Relaxed crystal structures

Fe2TiGa (Fm-3m), relaxed in PBE:
{"group": "Fm-3m", "cell": {"a": 5.83}, "sites": [["Fe", "8c", 0.25, 0.25, 0.25], ["Ti", "4a", 0, 0, 0], ["Ga", "4b", 0.5, 0.5, 0.5]]}

TiFeRh2 (Fm-3m), relaxed in PBE:
{"group": "Fm-3m", "cell": {"a": 6.095}, "sites": [["Rh", "8c", 0.25, 0.25, 0.25], ["Ti", "4a", 0, 0, 0], ["Fe", "4b", 0.5, 0.5, 0.5]]}

TiFeRu2 (Fm-3m), relaxed in PBE:
{"group": "Fm-3m", "cell": {"a": 6.062}, "sites": [["Ru", "8c", 0.25, 0.25, 0.25], ["Ti", "4a", 0, 0, 0], ["Fe", "4b", 0.5, 0.5, 0.5]]}

TiCrCo2 (Fm-3m), relaxed in PBE:
{"group": "Fm-3m", "cell": {"a": 5.848}, "sites": [["Co", "8c", 0.25, 0.25, 0.25], ["Ti", "4a", 0, 0, 0], ["Cr", "4b", 0.5, 0.5, 0.5]]}
